Relaxed crystal structures

CsTaSiS5 (P-1), relaxed in HSEsol:
{"group": "P-1", "cell": {"a": 6.941, "b": 7.41, "c": 9.236, "alpha": 113.13, "beta": 89.29, "gamma": 106.78}, "sites": [["Cs", "2i", 0.0981, 0.3335, 0.1861], ["Ta", "2i", 0.2611, 0.0319, 0.5046], ["Si", "2i", 0.482, 0.9334, 0.1265], ["S", "2i", 0.0717, 0.2511, 0.5347], ["S", "2i", 0.2022, 0.8473, 0.2095], ["S", "2i", 0.2819, 0.1421, 0.7953], ["S", "2i", 0.4326, 0.7635, 0.8718], ["S", "2i", 0.4237, 0.7675, 0.5098]]}

Cs6Ta5SbSi6S30 (P1), relaxed in HSEsol:
{"group": "P1", "cell": {"a": 11.384, "b": 13.86, "c": 9.244, "alpha": 102.21, "beta": 76.01, "gamma": 68.89}, "sites": [["Cs", "1a", 0.8104, 0.1439, 0.1861], ["Cs", "1a", 0.1394, 0.48, 0.181], ["Cs", "1a", 0.4731, 0.8166, 0.1848], ["Cs", "1a", 0.1896, 0.8494, 0.8194], ["Cs", "1a", 0.8597, 0.5166, 0.8196], ["Cs", "1a", 0.5166, 0.1864, 0.8204], ["Ta", "1a", 0.0616, 0.0843, 0.5093], ["Sb", "1a", 0.3907, 0.4252, 0.5061], ["Ta", "1a", 0.7235, 0.7602, 0.5079], ["Ta", "1a", 0.9196, 0.9003, 0.5004], ["Ta", "1a", 0.6051, 0.5597, 0.4977], ["Ta", "1a", 0.2489, 0.23, 0.4971], ["Si", "1a", 0.2057, 0.1322, 0.1277], ["Si", "1a", 0.5375, 0.4743, 0.1327], ["Si", "1a", 0.868, 0.8064, 0.1293], ["Si", "1a", 0.7905, 0.8654, 0.8779], ["Si", "1a", 0.4642, 0.5297, 0.8759], ["Si", "1a", 0.1268, 0.1939, 0.8777], ["S", "1a", 0.8482, 0.1105, 0.5378], ["S", "1a", 0.175, 0.434, 0.5244], ["S", "1a", 0.5158, 0.7744, 0.5326], ["S", "1a", 0.1408, 0.8947, 0.4729], ["S", "1a", 0.8138, 0.5673, 0.4724], ["S", "1a", 0.469, 0.2317, 0.4786], ["S", "1a", 0.1581, 0.0168, 0.2116], ["S", "1a", 0.4954, 0.353, 0.2066], ["S", "1a", 0.8256, 0.6885, 0.2115], ["S", "1a", 0.8345, 0.9824, 0.7941], ["S", "1a", 0.5137, 0.6442, 0.7914], ["S", "1a", 0.1699, 0.3105, 0.7939], ["S", "1a", 0.9887, 0.1501, 0.7994], ["S", "1a", 0.3236, 0.4869, 0.8026], ["S", "1a", 0.6548, 0.8198, 0.7972], ["S", "1a", 0.0015, 0.8549, 0.2096], ["S", "1a", 0.6745, 0.5206, 0.2077], ["S", "1a", 0.3443, 0.1736, 0.2062], ["S", "1a", 0.2976, 0.0588, 0.8738], ["S", "1a", 0.6325, 0.396, 0.8785], ["S", "1a", 0.9617, 0.732, 0.8754], ["S", "1a", 0.6952, 0.9389, 0.1312], ["S", "1a", 0.3658, 0.6049, 0.1288], ["S", "1a", 0.0344, 0.267, 0.1315], ["S", "1a", 0.2983, 0.0594, 0.5156], ["S", "1a", 0.6517, 0.3913, 0.5074], ["S", "1a", 0.966, 0.7308, 0.5125], ["S", "1a", 0.7001, 0.9374, 0.4934], ["S", "1a", 0.376, 0.6029, 0.4939], ["S", "1a", 0.0331, 0.2657, 0.4913]]}

Cs8BiTa7Si8S40 (P1), relaxed in HSEsol:
{"group": "P1", "cell": {"a": 13.916, "b": 14.637, "c": 9.253, "alpha": 112.01, "beta": 91.06, "gamma": 105.85}, "sites": [["Cs", "1a", 0.049, 0.1668, 0.1861], ["Cs", "1a", 0.5467, 0.1672, 0.1876], ["Cs", "1a", 0.0474, 0.6669, 0.1899], ["Cs", "1a", 0.5433, 0.6712, 0.1829], ["Cs", "1a", 0.4284, 0.3245, 0.8226], ["Cs", "1a", 0.9283, 0.3214, 0.8236], ["Cs", "1a", 0.4333, 0.8257, 0.8252], ["Cs", "1a", 0.9341, 0.8247, 0.826], ["Bi", "1a", 0.611, 0.522, 0.5129], ["Ta", "1a", 0.1051, 0.0064, 0.5102], ["Ta", "1a", 0.6054, 0.0074, 0.5106], ["Ta", "1a", 0.1071, 0.5067, 0.5109], ["Ta", "1a", 0.3426, 0.4827, 0.4984], ["Ta", "1a", 0.851, 0.4712, 0.5019], ["Ta", "1a", 0.3476, 0.985, 0.5034], ["Ta", "1a", 0.8473, 0.9848, 0.5028], ["Si", "1a", 0.2215, 0.4558, 0.1287], ["Si", "1a", 0.73, 0.4622, 0.1335], ["Si", "1a", 0.2297, 0.9617, 0.1335], ["Si", "1a", 0.7302, 0.9633, 0.1337], ["Si", "1a", 0.2523, 0.0301, 0.8802], ["Si", "1a", 0.7527, 0.0312, 0.8804], ["Si", "1a", 0.2468, 0.5272, 0.879], ["Si", "1a", 0.7539, 0.5318, 0.8831], ["S", "1a", 0.0239, 0.1246, 0.5365], ["S", "1a", 0.5237, 0.1254, 0.5378], ["S", "1a", 0.0201, 0.621, 0.536], ["S", "1a", 0.499, 0.6298, 0.5244], ["S", "1a", 0.4515, 0.3761, 0.4831], ["S", "1a", 0.9579, 0.3661, 0.4744], ["S", "1a", 0.4583, 0.8729, 0.4784], ["S", "1a", 0.9578, 0.8721, 0.4782], ["S", "1a", 0.0827, 0.4248, 0.213], ["S", "1a", 0.5862, 0.4275, 0.2014], ["S", "1a", 0.0898, 0.9269, 0.2147], ["S", "1a", 0.5901, 0.9298, 0.215], ["S", "1a", 0.3916, 0.0629, 0.7966], ["S", "1a", 0.892, 0.0623, 0.7958], ["S", "1a", 0.3845, 0.5639, 0.7955], ["S", "1a", 0.8919, 0.5604, 0.7959], ["S", "1a", 0.1421, 0.0797, 0.8001], ["S", "1a", 0.6429, 0.0812, 0.8005], ["S", "1a", 0.1355, 0.5764, 0.7999], ["S", "1a", 0.6442, 0.5884, 0.8194], ["S", "1a", 0.329, 0.404, 0.2096], ["S", "1a", 0.839, 0.4105, 0.2104], ["S", "1a", 0.342, 0.915, 0.2147], ["S", "1a", 0.8418, 0.9155, 0.2142], ["S", "1a", 0.1934, 0.3743, 0.8759], ["S", "1a", 0.6988, 0.3793, 0.88], ["S", "1a", 0.2002, 0.8781, 0.8804], ["S", "1a", 0.7003, 0.8794, 0.8807], ["S", "1a", 0.2808, 0.1138, 0.1329], ["S", "1a", 0.7817, 0.1153, 0.133], ["S", "1a", 0.276, 0.6088, 0.1321], ["S", "1a", 0.7829, 0.615, 0.1354], ["S", "1a", 0.1948, 0.3767, 0.5226], ["S", "1a", 0.7066, 0.3653, 0.518], ["S", "1a", 0.2014, 0.8762, 0.519], ["S", "1a", 0.7009, 0.8764, 0.518], ["S", "1a", 0.2764, 0.1103, 0.494], ["S", "1a", 0.7768, 0.1107, 0.4943], ["S", "1a", 0.2702, 0.6109, 0.4903], ["S", "1a", 0.7906, 0.6121, 0.494]]}

Cs8Ta7ReSi8S40 (P1), relaxed in HSEsol:
{"group": "P1", "cell": {"a": 13.784, "b": 14.679, "c": 9.217, "alpha": 111.64, "beta": 91.27, "gamma": 106.07}, "sites": [["Cs", "1a", 0.049, 0.1668, 0.1861], ["Cs", "1a", 0.5489, 0.1676, 0.1845], ["Cs", "1a", 0.0365, 0.6623, 0.1891], ["Cs", "1a", 0.5335, 0.6648, 0.1908], ["Cs", "1a", 0.4102, 0.3114, 0.8209], ["Cs", "1a", 0.912, 0.3153, 0.8214], ["Cs", "1a", 0.4259, 0.8165, 0.8211], ["Cs", "1a", 0.9262, 0.8181, 0.8195], ["Re", "1a", 0.5965, 0.489, 0.5138], ["Ta", "1a", 0.0986, 0.0004, 0.5061], ["Ta", "1a", 0.5991, 0.0018, 0.5061], ["Ta", "1a", 0.0851, 0.4825, 0.5036], ["Ta", "1a", 0.3427, 0.503, 0.4991], ["Ta", "1a", 0.8347, 0.4929, 0.5], ["Ta", "1a", 0.3412, 0.9795, 0.4992], ["Ta", "1a", 0.8416, 0.9811, 0.4992], ["Si", "1a", 0.2121, 0.4547, 0.1276], ["Si", "1a", 0.7119, 0.4602, 0.1346], ["Si", "1a", 0.2241, 0.9552, 0.1292], ["Si", "1a", 0.7245, 0.9574, 0.1292], ["Si", "1a", 0.2485, 0.0245, 0.8762], ["Si", "1a", 0.7491, 0.0266, 0.8762], ["Si", "1a", 0.2365, 0.5208, 0.8701], ["Si", "1a", 0.7382, 0.5246, 0.8756], ["S", "1a", 0.0214, 0.1212, 0.5331], ["S", "1a", 0.5203, 0.1213, 0.5327], ["S", "1a", 0.0083, 0.6126, 0.5339], ["S", "1a", 0.5122, 0.6139, 0.5318], ["S", "1a", 0.4478, 0.3713, 0.4747], ["S", "1a", 0.9351, 0.3598, 0.4718], ["S", "1a", 0.4535, 0.8674, 0.4762], ["S", "1a", 0.9522, 0.8668, 0.4747], ["S", "1a", 0.0707, 0.422, 0.2092], ["S", "1a", 0.573, 0.4272, 0.221], ["S", "1a", 0.0827, 0.9222, 0.2101], ["S", "1a", 0.5831, 0.9242, 0.2101], ["S", "1a", 0.3891, 0.0562, 0.7923], ["S", "1a", 0.8896, 0.0579, 0.7921], ["S", "1a", 0.3792, 0.555, 0.7915], ["S", "1a", 0.8788, 0.5581, 0.7942], ["S", "1a", 0.1402, 0.0776, 0.7967], ["S", "1a", 0.6409, 0.0798, 0.7966], ["S", "1a", 0.1279, 0.5746, 0.7935], ["S", "1a", 0.6323, 0.5784, 0.7864], ["S", "1a", 0.3217, 0.4053, 0.2129], ["S", "1a", 0.8228, 0.4093, 0.2123], ["S", "1a", 0.3347, 0.9055, 0.2104], ["S", "1a", 0.8352, 0.9077, 0.2102], ["S", "1a", 0.1811, 0.3702, 0.8751], ["S", "1a", 0.6782, 0.3753, 0.8814], ["S", "1a", 0.1933, 0.8729, 0.8759], ["S", "1a", 0.6936, 0.875, 0.876], ["S", "1a", 0.2792, 0.1071, 0.1292], ["S", "1a", 0.7795, 0.1093, 0.1292], ["S", "1a", 0.2672, 0.605, 0.1241], ["S", "1a", 0.7662, 0.6105, 0.1275], ["S", "1a", 0.1922, 0.3796, 0.5202], ["S", "1a", 0.6889, 0.374, 0.5236], ["S", "1a", 0.1954, 0.8704, 0.5185], ["S", "1a", 0.6959, 0.8717, 0.5183], ["S", "1a", 0.2727, 0.1035, 0.4852], ["S", "1a", 0.773, 0.1049, 0.4854], ["S", "1a", 0.259, 0.6121, 0.4868], ["S", "1a", 0.757, 0.6083, 0.4861]]}

Cs8Ta8Si8TeS39 (P1), relaxed in HSEsol:
{"group": "P1", "cell": {"a": 13.839, "b": 14.587, "c": 9.258, "alpha": 112.24, "beta": 90.28, "gamma": 105.07}, "sites": [["Cs", "1a", 0.049, 0.1668, 0.1861], ["Cs", "1a", 0.5414, 0.1571, 0.1681], ["Cs", "1a", 0.0612, 0.6673, 0.1874], ["Cs", "1a", 0.5602, 0.6672, 0.1879], ["Cs", "1a", 0.4616, 0.331, 0.821], ["Cs", "1a", 0.9592, 0.331, 0.8209], ["Cs", "1a", 0.4483, 0.8263, 0.8186], ["Cs", "1a", 0.9496, 0.8314, 0.8211], ["Ta", "1a", 0.6473, 0.502, 0.5107], ["Ta", "1a", 0.1422, 0.0084, 0.5036], ["Ta", "1a", 0.642, 0.0078, 0.5035], ["Ta", "1a", 0.1533, 0.5012, 0.5089], ["Ta", "1a", 0.3973, 0.4933, 0.5012], ["Ta", "1a", 0.9045, 0.5028, 0.5048], ["Ta", "1a", 0.3843, 0.9864, 0.4956], ["Ta", "1a", 0.8843, 0.9866, 0.4965], ["Si", "1a", 0.2505, 0.4636, 0.1316], ["Si", "1a", 0.7519, 0.4706, 0.1387], ["Si", "1a", 0.2385, 0.963, 0.1262], ["Si", "1a", 0.7391, 0.964, 0.1271], ["Si", "1a", 0.2573, 0.0307, 0.8726], ["Si", "1a", 0.7578, 0.0315, 0.8736], ["Si", "1a", 0.2699, 0.5313, 0.8787], ["Si", "1a", 0.771, 0.5358, 0.8823], ["S", "1a", 0.0305, 0.121, 0.5293], ["S", "1a", 0.5304, 0.1204, 0.527], ["S", "1a", 0.05, 0.63, 0.5391], ["S", "1a", 0.543, 0.6229, 0.5341], ["S", "1a", 0.4733, 0.367, 0.4715], ["S", "1a", 0.979, 0.3742, 0.4762], ["S", "1a", 0.4659, 0.867, 0.4698], ["S", "1a", 0.9659, 0.8672, 0.4701], ["S", "1a", 0.1111, 0.4301, 0.2168], ["S", "1a", 0.6111, 0.4336, 0.2172], ["S", "1a", 0.0995, 0.9284, 0.2121], ["S", "1a", 0.5999, 0.9282, 0.212], ["S", "1a", 0.3973, 0.0679, 0.7905], ["S", "1a", 0.8977, 0.0686, 0.7917], ["S", "1a", 0.4096, 0.5678, 0.796], ["S", "1a", 0.9107, 0.5736, 0.7993], ["S", "1a", 0.1412, 0.0734, 0.7922], ["S", "1a", 0.6412, 0.0733, 0.7921], ["S", "1a", 0.1554, 0.5757, 0.7974], ["S", "1a", 0.6537, 0.5763, 0.799], ["S", "1a", 0.364, 0.417, 0.2106], ["S", "1a", 0.8686, 0.4266, 0.2155], ["S", "1a", 0.353, 0.9176, 0.2058], ["S", "1a", 0.8536, 0.9188, 0.2069], ["S", "1a", 0.2242, 0.3792, 0.8794], ["S", "1a", 0.7273, 0.3848, 0.8868], ["S", "1a", 0.2135, 0.8787, 0.8743], ["S", "1a", 0.7135, 0.8795, 0.8752], ["S", "1a", 0.2828, 0.115, 0.1251], ["S", "1a", 0.7834, 0.116, 0.1261], ["S", "1a", 0.2965, 0.6157, 0.1305], ["S", "1a", 0.7971, 0.6219, 0.1342], ["S", "1a", 0.2267, 0.379, 0.5152], ["Te", "1a", 0.7202, 0.352, 0.5093], ["S", "1a", 0.2151, 0.8825, 0.5113], ["S", "1a", 0.7153, 0.8822, 0.5117], ["S", "1a", 0.2863, 0.1192, 0.4915], ["S", "1a", 0.7861, 0.119, 0.4919], ["S", "1a", 0.2966, 0.6159, 0.4921], ["S", "1a", 0.7946, 0.6149, 0.499]]}

Cs8Ta8Si8PoS39 (P1), relaxed in HSEsol:
{"group": "P1", "cell": {"a": 13.841, "b": 14.601, "c": 9.264, "alpha": 112.14, "beta": 90.21, "gamma": 104.87}, "sites": [["Cs", "1a", 0.049, 0.1668, 0.1861], ["Cs", "1a", 0.5398, 0.155, 0.1635], ["Cs", "1a", 0.0646, 0.6673, 0.1873], ["Cs", "1a", 0.5632, 0.6669, 0.1877], ["Cs", "1a", 0.4666, 0.3317, 0.8219], ["Cs", "1a", 0.9642, 0.3314, 0.8217], ["Cs", "1a", 0.4499, 0.8246, 0.817], ["Cs", "1a", 0.9518, 0.8315, 0.8207], ["Ta", "1a", 0.6501, 0.5017, 0.5117], ["Ta", "1a", 0.1435, 0.008, 0.5025], ["Ta", "1a", 0.6429, 0.0062, 0.5023], ["Ta", "1a", 0.1573, 0.4999, 0.5095], ["Ta", "1a", 0.4014, 0.4933, 0.5016], ["Ta", "1a", 0.9097, 0.5063, 0.506], ["Ta", "1a", 0.3856, 0.9865, 0.4946], ["Ta", "1a", 0.8855, 0.9861, 0.4957], ["Si", "1a", 0.2548, 0.4632, 0.1323], ["Si", "1a", 0.7567, 0.4725, 0.1406], ["Si", "1a", 0.2399, 0.9631, 0.1254], ["Si", "1a", 0.7403, 0.9635, 0.1264], ["Si", "1a", 0.2581, 0.0304, 0.8713], ["Si", "1a", 0.7585, 0.0307, 0.8724], ["Si", "1a", 0.2737, 0.5307, 0.879], ["Si", "1a", 0.7753, 0.5371, 0.8834], ["S", "1a", 0.031, 0.1201, 0.528], ["S", "1a", 0.5315, 0.1196, 0.5252], ["S", "1a", 0.0553, 0.6313, 0.5399], ["S", "1a", 0.5463, 0.6223, 0.5333], ["S", "1a", 0.4772, 0.3666, 0.4721], ["S", "1a", 0.983, 0.376, 0.4778], ["S", "1a", 0.4672, 0.8669, 0.4691], ["S", "1a", 0.9677, 0.8671, 0.4694], ["S", "1a", 0.1155, 0.4299, 0.2179], ["S", "1a", 0.6158, 0.435, 0.2179], ["S", "1a", 0.1012, 0.9281, 0.2116], ["S", "1a", 0.6013, 0.9273, 0.2114], ["S", "1a", 0.3978, 0.0679, 0.7889], ["S", "1a", 0.8981, 0.068, 0.7904], ["S", "1a", 0.4132, 0.5669, 0.7959], ["S", "1a", 0.9147, 0.5745, 0.7998], ["S", "1a", 0.1415, 0.0724, 0.7906], ["S", "1a", 0.6414, 0.0717, 0.7905], ["S", "1a", 0.1592, 0.575, 0.7976], ["S", "1a", 0.6574, 0.5766, 0.7993], ["S", "1a", 0.3684, 0.4167, 0.2112], ["S", "1a", 0.8742, 0.4294, 0.2171], ["S", "1a", 0.3549, 0.9183, 0.2051], ["S", "1a", 0.8554, 0.919, 0.2065], ["S", "1a", 0.2288, 0.379, 0.8805], ["S", "1a", 0.7327, 0.3867, 0.8891], ["S", "1a", 0.2155, 0.8789, 0.8741], ["S", "1a", 0.7153, 0.8792, 0.8751], ["S", "1a", 0.2826, 0.1145, 0.1234], ["S", "1a", 0.7833, 0.115, 0.1245], ["S", "1a", 0.2999, 0.6148, 0.1304], ["S", "1a", 0.8008, 0.6232, 0.1347], ["S", "1a", 0.2311, 0.3782, 0.5157], ["Po", "1a", 0.7229, 0.3453, 0.5074], ["S", "1a", 0.217, 0.8825, 0.5106], ["S", "1a", 0.717, 0.8814, 0.5112], ["S", "1a", 0.287, 0.1187, 0.4904], ["S", "1a", 0.7864, 0.1176, 0.4909], ["S", "1a", 0.3, 0.6147, 0.492], ["S", "1a", 0.7979, 0.6147, 0.5002]]}
